Relaxed surfaces of WBa4O7 (P21/c)

Miller indices refer to the conventional cell with roughly a = 14.7 Å, b = 6.1 Å, c = 10.6 Å, beta = 119.0°. A slab's termination, or an adsorbate's site, needn't be the most stable one. Unless it was free, the lattice is the bulk crystal's, which may come from another functional.

A (001) slab (32 Ba, 56 O and 8 W atoms), relaxed in r2SCAN with the first 48 atoms held:
96
Lattice="6.1129 0 0 0 14.6896 0 0 0 33.4544" pbc="T T F"
Ba 6.109 0.605 12.539
Ba 5.984 8.152 12.903
O 1.312 5.637 13.117
O 4.814 12.945 13.092
O 4.732 5.573 13.179
Ba 2.989 3.397 13.267
Ba 3.052 10.762 13.281
O 1.43 13.07 13.31
O -0.001 3.257 13.605
O 0.159 10.634 13.563
O 3.514 8.389 13.826
W 0 5.022 14.408
W 0 12.367 14.408
O 2.599 1.654 14.99
O 0.001 6.786 15.211
O 5.954 14.099 15.253
Ba 3.124 6.647 15.549
O 4.683 11.663 15.506
Ba 3.061 13.971 15.535
O 1.381 4.471 15.637
O 4.801 4.407 15.699
O 1.299 11.788 15.724
Ba 0.129 1.891 15.913
Ba 0.004 9.438 16.277
Ba 3.061 3.116 17.177
Ba 3.185 10.663 17.542
O 4.355 0.767 17.731
O 1.744 8.147 17.756
O 4.438 8.084 17.818
O 1.626 0.891 17.948
Ba 0.067 5.908 17.906
Ba 0.004 13.272 17.919
O 3.057 5.768 18.243
O 2.897 13.145 18.202
O 5.655 10.9 18.465
W 3.056 0.188 19.046
W 3.056 7.533 19.046
O 0.458 4.165 19.628
O 3.056 9.297 19.85
O 3.216 1.921 19.891
O 4.487 14.174 20.145
Ba 6.109 1.793 20.174
Ba 6.046 9.158 20.187
O 4.369 6.918 20.337
O 1.675 6.981 20.275
O 1.757 14.299 20.362
Ba 2.928 4.402 20.551
Ba 3.052 11.949 20.916
Ba 2.564 12.662 8.263
O 1.862 2.962 8.448
Ba 3.426 5.389 8.382
O 4.134 10.426 8.421
O 1.444 10.526 8.743
Ba 0.039 1.077 8.764
O 4.582 3.128 8.838
Ba 5.978 8.433 8.814
O 2.741 8.038 8.927
O 3.309 0.651 8.963
W 3.074 2.401 9.727
O 5.281 6.234 9.713
W 2.938 9.753 9.696
O 0.732 13.642 9.865
O 2.884 4.182 10.598
O 3.111 11.601 10.577
O 4.396 9.188 10.839
O 1.629 1.767 10.909
Ba 6.089 4.187 10.942
Ba 6.039 11.463 10.867
O 1.641 9.252 11.084
O 4.329 1.802 11.196
Ba 2.948 14.055 11.363
Ba 3.087 6.893 11.597
Ba 0.031 5.661 21.858
Ba 6.005 13.189 22.091
O 1.272 10.752 22.258
O 4.697 3.302 22.371
Ba 3.033 8.367 22.512
O 4.686 10.788 22.545
Ba 2.983 1.091 22.587
O 1.339 3.366 22.616
O 0.055 0.953 22.878
O 5.941 8.372 22.856
O 3.788 13.602 23.59
O 2.225 6.32 23.741
W 0.018 10.153 23.728
W 5.994 2.802 23.758
O 5.798 4.516 24.528
O 0.252 11.904 24.491
Ba 2.921 4.121 24.641
O 1.525 9.426 24.617
O 4.501 2.028 24.712
Ba 3.095 11.477 24.69
O 1.078 2.129 25.033
O 4.919 9.592 25.006
Ba 0.37 7.165 25.072
Ba 5.62 14.582 25.192

A (010) slab (32 Ba, 56 O and 8 W atoms), relaxed in r2SCAN:
96
Lattice="10.549 0 0 3.5562 12.9184 0 0 0 27.8301" pbc="T T F"
O 6.021 5.469 8.144
O 7.953 7.574 8.148
O 0.903 1.091 8.174
O 13.218 11.714 8.162
Ba 6.605 3.168 9.188
W 7.015 6.498 9.295
Ba 3.567 9.564 9.328
Ba 7.394 9.822 9.31
W 3.579 12.867 9.269
O 8.497 5.242 9.433
O 9.027 1.088 9.52
Ba 3.71 5.599 9.543
Ba 10.304 7.35 9.536
O 5.092 11.616 9.475
Ba 3.259 0.943 9.627
Ba 10.3 3.331 9.567
O 5.531 7.765 9.553
Ba 10.828 11.977 9.598
O 4.143 3.238 9.797
O 9.941 9.703 9.878
O 0.854 1.044 10.802
O 5.999 1.117 10.849
O 6.247 5.299 10.797
O 11.727 5.325 10.805
O 7.828 7.58 10.821
O 13.31 11.648 10.818
O 2.526 7.687 10.941
O 7.961 11.849 10.987
O 9.552 3.249 12.03
O 10.689 7.441 12.24
W 5.28 0.043 12.315
Ba 5.149 3.483 12.324
O 3.361 5.34 12.334
W 12.317 6.454 12.303
O 10.404 11.859 12.255
Ba 8.883 0.881 12.373
O 3.703 1.192 12.392
Ba 1.586 2.985 12.408
Ba 8.674 5.548 12.41
Ba 8.921 9.476 12.439
Ba 5.353 7.371 12.454
Ba 12.296 9.925 12.531
Ba 5.278 12.003 12.469
O 5.326 9.68 13.296
O 6.152 1.222 13.577
O 2.544 7.578 13.63
O 11.558 5.312 13.651
O 8.109 11.859 13.701
O 13.384 11.859 14.129
O 6.283 5.312 14.179
O 7.818 7.578 14.2
O 0.878 1.222 14.253
O 10.601 9.68 14.534
Ba 7.021 9.925 15.299
O 8.977 1.192 15.439
Ba 6.861 2.985 15.422
Ba 3.399 5.548 15.42
Ba 10.628 7.371 15.376
Ba 3.646 9.476 15.391
Ba 10.552 12.003 15.361
W 10.554 0.043 15.515
Ba 3.609 0.881 15.457
Ba 10.424 3.483 15.506
O 8.635 5.34 15.496
W 7.042 6.454 15.527
O 5.415 7.441 15.59
O 5.129 11.859 15.575
O 4.277 3.249 15.8
O 13.235 11.849 16.843
O 7.801 7.687 16.89
O 6.128 1.044 17.028
O 0.724 1.117 16.981
O 6.452 5.325 17.025
O 11.521 5.299 17.033
O 2.554 7.58 17.009
O 8.035 11.648 17.012
O 9.418 3.238 18.033
O 4.666 9.703 17.952
Ba 8.533 0.943 18.203
Ba 5.554 11.977 18.232
O 3.752 1.088 18.311
Ba 5.025 3.331 18.264
Ba 8.984 5.599 18.287
Ba 5.03 7.35 18.294
O 10.806 7.765 18.277
O 3.222 5.242 18.397
O 10.366 11.616 18.355
W 12.29 6.498 18.535
Ba 8.842 9.564 18.502
Ba 12.669 9.822 18.52
Ba 1.33 3.168 18.643
W 8.853 12.867 18.561
O 6.177 1.091 19.656
O 11.295 5.469 19.686
O 2.679 7.574 19.682
O 7.943 11.714 19.669

A (10-1) slab (32 Ba, 56 O and 8 W atoms), relaxed in r2SCAN with the first 54 atoms held:
96
Lattice="6.1129 0 0 0 13.3989 0 0 0 36.2801" pbc="T T F"
Ba 3.052 2.122 13.009
O 0.458 6.367 13.022
Ba 0.067 8.816 12.985
O 0.159 1.834 13.124
O 3.057 8.482 13.132
Ba 2.928 5.899 13.852
Ba 0.004 12.491 14.255
O 4.814 3.828 14.385
O 4.438 10.448 14.429
O 1.744 10.536 14.428
O 1.43 3.768 14.628
W 0 2.5 14.934
W 3.056 9.199 14.934
O 4.683 1.232 15.239
O 4.369 7.862 15.439
O 1.675 7.951 15.439
O 1.299 1.171 15.482
Ba 6.109 5.907 15.612
Ba 3.185 12.5 16.015
O 5.954 3.165 16.743
O 3.056 9.916 16.735
O 5.655 12.032 16.845
Ba 3.061 2.877 16.858
Ba 6.046 9.582 16.882
Ba 0.004 0.722 18.094
O 2.599 4.967 18.107
Ba 2.989 7.417 18.071
O 2.897 0.435 18.209
O -0.001 7.082 18.218
Ba 0.129 4.499 18.937
Ba 3.052 11.092 19.34
O 4.355 2.428 19.47
O 4.732 9.048 19.514
O 1.312 9.137 19.513
O 1.626 2.368 19.714
W 3.056 1.1 20.019
W 0 7.799 20.019
O 4.487 13.231 20.324
O 4.801 6.462 20.524
O 1.381 6.551 20.524
O 1.757 13.17 20.568
Ba 3.061 4.507 20.698
Ba 5.984 11.1 21.101
O 3.216 1.765 21.828
O 0.001 8.516 21.82
Ba 6.109 1.478 21.943
O 3.514 10.632 21.931
Ba 3.124 8.182 21.967
O 0.458 3.567 23.192
Ba 0.067 6.017 23.156
Ba 3.052 12.721 23.18
O 3.057 5.683 23.303
O 0.159 12.434 23.295
Ba 2.928 3.099 24.022
Ba 3.017 10.157 8.004
O 2.61 7.882 8.14
O 0.098 9.909 8.067
Ba 0.267 7.286 8.359
O 3.977 2.875 8.812
Ba 3.017 0.539 9.159
O 1.761 5.149 9.338
O 4.799 11.95 9.304
O 1.452 11.881 9.48
O 4.516 5.327 9.712
W 6.112 10.626 9.781
W 3.11 4.074 9.867
O 4.66 9.427 10.28
O 1.944 2.629 10.464
Ba 3.096 7.416 10.543
O 1.236 9.306 10.459
Ba 6.05 0.422 10.892
O 3.597 0.175 11.57
Ba 0.043 4.344 11.727
O 3.342 4.392 11.733
O 6.08 11.401 11.672
Ba 3.118 11.051 11.776
Ba 6.105 9.692 24.4
O 4.831 1.032 24.55
O 4.452 7.645 24.629
O 1.722 7.684 24.729
O 1.448 0.979 24.862
W 0.007 13.087 25.124
W 3.075 6.345 25.168
O 4.676 11.835 25.444
O 4.471 5.023 25.489
O 1.686 5.094 25.615
O 1.321 11.775 25.616
Ba 6.089 3.076 25.704
Ba 3.195 9.599 26.579
Ba 6.06 6.861 26.848
O 5.944 0.316 26.935
O 3.221 6.985 26.924
Ba 3.115 13.383 26.913
O 5.9 9.273 26.981
Ba 0.225 11.344 28.153
O 2.75 11.442 28.247

A (010) slab (32 Ba, 56 O and 8 W atoms), relaxed in RPBE:
96
Lattice="10.8573 0 0 3.6854 12.9718 0 0 0 28.3724" pbc="T T F"
O 11.808 5.384 8.238
O 6.258 1.199 8.261
O 2.921 7.448 8.253
O 8.174 11.832 8.319
Ba 13.243 9.773 9.222
W 5.358 0.043 9.4
Ba 1.414 3.094 9.36
Ba 5.338 3.357 9.445
W 1.895 6.438 9.427
O 3.843 1.304 9.606
Ba 9.41 5.601 9.646
O 11.267 7.728 9.551
O 3.367 5.151 9.711
Ba 5.277 7.344 9.705
Ba 9.419 9.612 9.73
O 10.616 11.898 9.687
Ba 8.709 0.98 9.759
O 9.766 3.214 9.775
O 4.804 9.717 9.807
Ba 5.762 12.013 9.813
O 6.261 1.353 10.962
O 11.867 5.343 10.966
O 7.855 7.644 10.977
O 2.693 7.655 10.955
O 13.79 11.883 10.988
O 8.219 11.977 11.017
O 0.896 1.101 11.19
O 6.445 5.258 11.198
O 10.154 9.718 12.192
O 8.937 5.487 12.374
O 9.256 1.09 12.477
W 7.289 6.5 12.516
Ba 3.819 9.461 12.475
O 5.249 11.71 12.525
W 3.669 12.915 12.492
Ba 10.604 3.437 12.575
Ba 11.019 7.399 12.627
O 5.663 7.613 12.592
Ba 10.817 12.088 12.552
Ba 3.61 0.934 12.72
Ba 3.557 5.556 12.669
Ba 7.552 9.986 12.654
Ba 6.921 3.008 12.777
O 4.23 3.259 13.289
O 8.122 7.674 13.838
O 13.635 11.717 13.768
O 0.794 1.008 13.901
O 6.637 5.395 13.96
O 12.066 5.395 14.413
O 6.223 1.008 14.471
O 2.693 7.674 14.534
O 8.207 11.717 14.604
O 9.659 3.259 15.083
Ba 1.492 3.008 15.595
Ba 9.039 0.934 15.652
Ba 8.986 5.556 15.703
Ba 5.59 7.399 15.745
Ba 12.981 9.986 15.718
Ba 5.176 3.437 15.797
O 11.092 7.613 15.781
O 10.678 11.71 15.848
Ba 5.388 12.088 15.82
O 3.827 1.09 15.896
W 1.861 6.5 15.856
Ba 9.247 9.461 15.897
W 9.097 12.915 15.88
O 3.508 5.487 15.998
O 4.725 9.718 16.18
O 6.325 1.101 17.182
O 11.874 5.258 17.174
O 0.832 1.353 17.41
O 6.438 5.343 17.406
O 2.426 7.644 17.395
O 8.122 7.655 17.418
O 8.361 11.883 17.385
O 13.648 11.977 17.355
Ba 3.28 0.98 18.614
O 4.337 3.214 18.597
Ba 3.991 9.612 18.642
O 10.232 9.717 18.565
Ba 11.191 12.013 18.559
O 8.796 5.151 18.661
Ba 3.982 5.601 18.727
Ba 10.706 7.344 18.668
O 5.188 11.898 18.686
O 9.271 1.304 18.767
O 5.839 7.728 18.822
Ba 10.767 3.357 18.927
W 7.324 6.438 18.945
W 10.787 0.043 18.973
Ba 6.843 3.094 19.012
Ba 7.814 9.773 19.15
O 0.83 1.199 20.112
O 6.379 5.384 20.135
O 8.35 7.448 20.119
O 13.603 11.832 20.054

A (010) slab with H added as an adsorbate (32 Ba, 1 H, 56 O and 8 W atoms, net moment 0.9 μB), relaxed in RPBE with the first 70 atoms held:
97
Lattice="10.8573 0 0 3.6854 12.9718 0 0 0 28.3724" pbc="T T F"
O 6.258 1.199 7.011
O 11.808 5.384 6.988
O 2.921 7.448 7.003
O 8.174 11.832 7.069
Ba 13.243 9.773 7.972
W 5.358 0.043 8.15
Ba 1.414 3.094 8.11
Ba 5.338 3.357 8.195
W 1.895 6.438 8.177
O 11.267 7.728 8.301
O 3.843 1.304 8.356
Ba 9.41 5.601 8.396
O 10.616 11.898 8.437
Ba 8.709 0.98 8.509
O 9.766 3.214 8.525
O 3.367 5.151 8.461
Ba 5.277 7.344 8.455
Ba 9.419 9.612 8.48
O 4.804 9.717 8.557
Ba 5.762 12.013 8.563
O 6.261 1.353 9.712
O 11.867 5.343 9.716
O 7.855 7.644 9.727
O 2.693 7.655 9.705
O 13.79 11.883 9.738
O 8.219 11.977 9.767
O 0.896 1.101 9.94
O 6.445 5.258 9.948
O 10.154 9.718 10.942
O 8.937 5.487 11.124
O 9.256 1.09 11.227
Ba 3.819 9.461 11.225
W 3.669 12.915 11.242
Ba 10.604 3.437 11.325
W 7.289 6.5 11.266
O 5.663 7.613 11.342
O 5.249 11.71 11.275
Ba 10.817 12.088 11.302
Ba 3.557 5.556 11.419
Ba 11.019 7.399 11.377
Ba 7.552 9.986 11.404
Ba 3.61 0.934 11.47
Ba 6.921 3.008 11.527
O 4.23 3.259 12.039
O 13.635 11.717 12.518
O 8.122 7.674 12.588
O 0.794 1.008 12.651
O 6.637 5.395 12.71
O 6.223 1.008 13.221
O 12.066 5.395 13.163
O 2.693 7.674 13.284
O 8.207 11.717 13.354
O 9.659 3.259 13.833
Ba 1.492 3.008 14.345
Ba 9.039 0.934 14.402
Ba 5.176 3.437 14.547
Ba 8.986 5.556 14.453
Ba 5.59 7.399 14.495
O 11.092 7.613 14.531
Ba 12.981 9.986 14.468
O 3.827 1.09 14.646
W 1.861 6.5 14.606
Ba 9.247 9.461 14.647
O 10.678 11.71 14.598
Ba 5.388 12.088 14.57
W 9.097 12.915 14.63
O 3.508 5.487 14.748
O 4.725 9.718 14.93
O 6.325 1.101 15.932
O 11.874 5.258 15.924
O 6.448 5.386 16.129
O 2.443 7.654 16.14
O 8.362 11.857 16.113
O 13.663 12.017 16.088
O 8.14 7.629 16.155
O 0.858 1.393 16.321
O 4.325 3.24 17.251
O 10.272 9.711 17.288
O 8.798 5.124 17.411
Ba 10.716 7.349 17.425
Ba 4.056 9.547 17.405
O 5.186 11.947 17.398
Ba 11.033 12.037 17.442
W 10.74 0.018 17.53
Ba 3.412 0.955 17.471
O 9.305 1.338 17.498
Ba 3.982 5.599 17.483
O 5.856 7.768 17.57
Ba 10.748 3.443 17.712
W 7.334 6.44 17.655
Ba 6.79 3.051 17.866
Ba 7.886 9.812 18.027
O 6.356 5.404 18.845
O 8.378 7.429 18.844
O 13.69 11.952 18.824
O 0.897 1.281 19.017
H 0.719 0.908 19.895
